Relaxed structures: F-43m ZrCoBi(110) on F-43m AlSb(110)

1 cell of ZrCoBi(110) on 1 of AlSb(110), with [1-10] along [1-10]; the film is strained by +0.0% and +0.0% in the plane and +0.1% along its normal. The learned potential PET-MAD placed the film on the substrate, for up to three pairs of terminations. DFT then relaxed up to 6 Å on each side of the interface, with the rest of the substrate held and the rest of the film rigid, and the same atoms of each slab alone.

The interface (11 Al, 11 Bi, 11 Co, 11 Sb and 11 Zr atoms), relaxed in r2SCAN+rVV10:
55
Lattice="4.3594 0 0 0 6.1652 0 0 0 60.48" pbc="T T F"
Sb 2.175 1.735 7.115
Al 4.353 0.486 7.925
Al 2.182 3.056 9.442
Sb 0.002 4.606 9.581
Al 4.359 0.02 11.74
Sb 2.181 1.57 11.695
Al 2.18 3.083 13.898
Sb 0 4.624 13.898
Al 0 0 16.077
Sb 2.18 1.541 16.077
Al 2.18 3.083 18.257
Sb 0 4.624 18.257
Al 0 0 20.437
Sb 2.18 1.541 20.437
Al 2.18 3.083 22.616
Sb 0 4.624 22.616
Al 4.358 0.018 24.768
Sb 2.178 1.549 24.804
Sb 4.356 4.588 26.9
Al 2.176 3.057 27.012
Al 4.355 6.126 29.014
Sb 2.176 1.655 29.271
Bi 4.355 4.515 31.325
Zr 4.355 1.472 31.461
Co 2.175 2.914 31.488
Zr 2.175 4.5 33.542
Bi 2.175 1.408 33.619
Co 4.355 6.063 33.553
Bi 4.354 4.519 35.742
Zr 4.355 1.439 35.768
Co 2.175 2.972 35.766
Bi 2.176 1.432 37.935
Zr 2.174 4.515 37.936
Co 4.356 6.056 37.935
Zr 4.354 1.432 40.12
Co 2.176 2.974 40.119
Bi 4.356 4.515 40.118
Bi 2.176 1.432 42.302
Zr 2.174 4.515 42.303
Co 4.356 6.056 42.302
Zr 4.354 1.432 44.487
Co 2.176 2.974 44.486
Bi 4.356 4.515 44.486
Bi 2.176 1.432 46.67
Zr 2.174 4.515 46.671
Co 4.356 6.056 46.67
Zr 4.354 1.45 48.817
Co 2.175 2.977 48.817
Bi 4.355 4.532 48.866
Bi 2.173 1.407 50.948
Co 4.353 6.097 51.046
Zr 2.174 4.498 51.096
Co 2.171 2.987 52.991
Zr 4.351 1.464 53.057
Bi 4.351 4.565 53.423

The strained slab of F-43m ZrCoBi(110) alone (11 Bi, 11 Co and 11 Zr atoms), relaxed in r2SCAN+rVV10:
33
Lattice="4.3594 0 0 0 6.1652 0 0 0 35.84" pbc="T T F"
Bi 4.356 4.616 6.766
Zr 4.356 1.503 7.169
Co 2.177 2.968 7.22
Zr 2.176 4.439 9.12
Co 4.356 6.079 9.155
Bi 2.176 1.354 9.264
Bi 4.356 4.501 11.344
Zr 4.356 1.423 11.395
Co 2.176 2.941 11.391
Bi 2.177 1.401 13.553
Zr 2.176 4.484 13.554
Co 4.357 6.025 13.553
Zr 4.355 1.402 15.737
Co 2.177 2.943 15.736
Bi 4.357 4.484 15.736
Bi 2.177 1.401 17.92
Zr 2.176 4.484 17.921
Co 4.357 6.025 17.92
Zr 4.355 1.402 20.105
Co 2.177 2.943 20.104
Bi 4.357 4.484 20.104
Bi 2.177 1.401 22.288
Zr 2.176 4.484 22.289
Co 4.357 6.025 22.288
Zr 4.355 1.419 24.435
Co 2.176 2.946 24.435
Bi 4.356 4.501 24.483
Bi 2.174 1.376 26.566
Zr 2.175 4.467 26.714
Co 4.355 6.066 26.664
Co 2.172 2.956 28.609
Zr 4.353 1.433 28.675
Bi 4.353 4.534 29.041
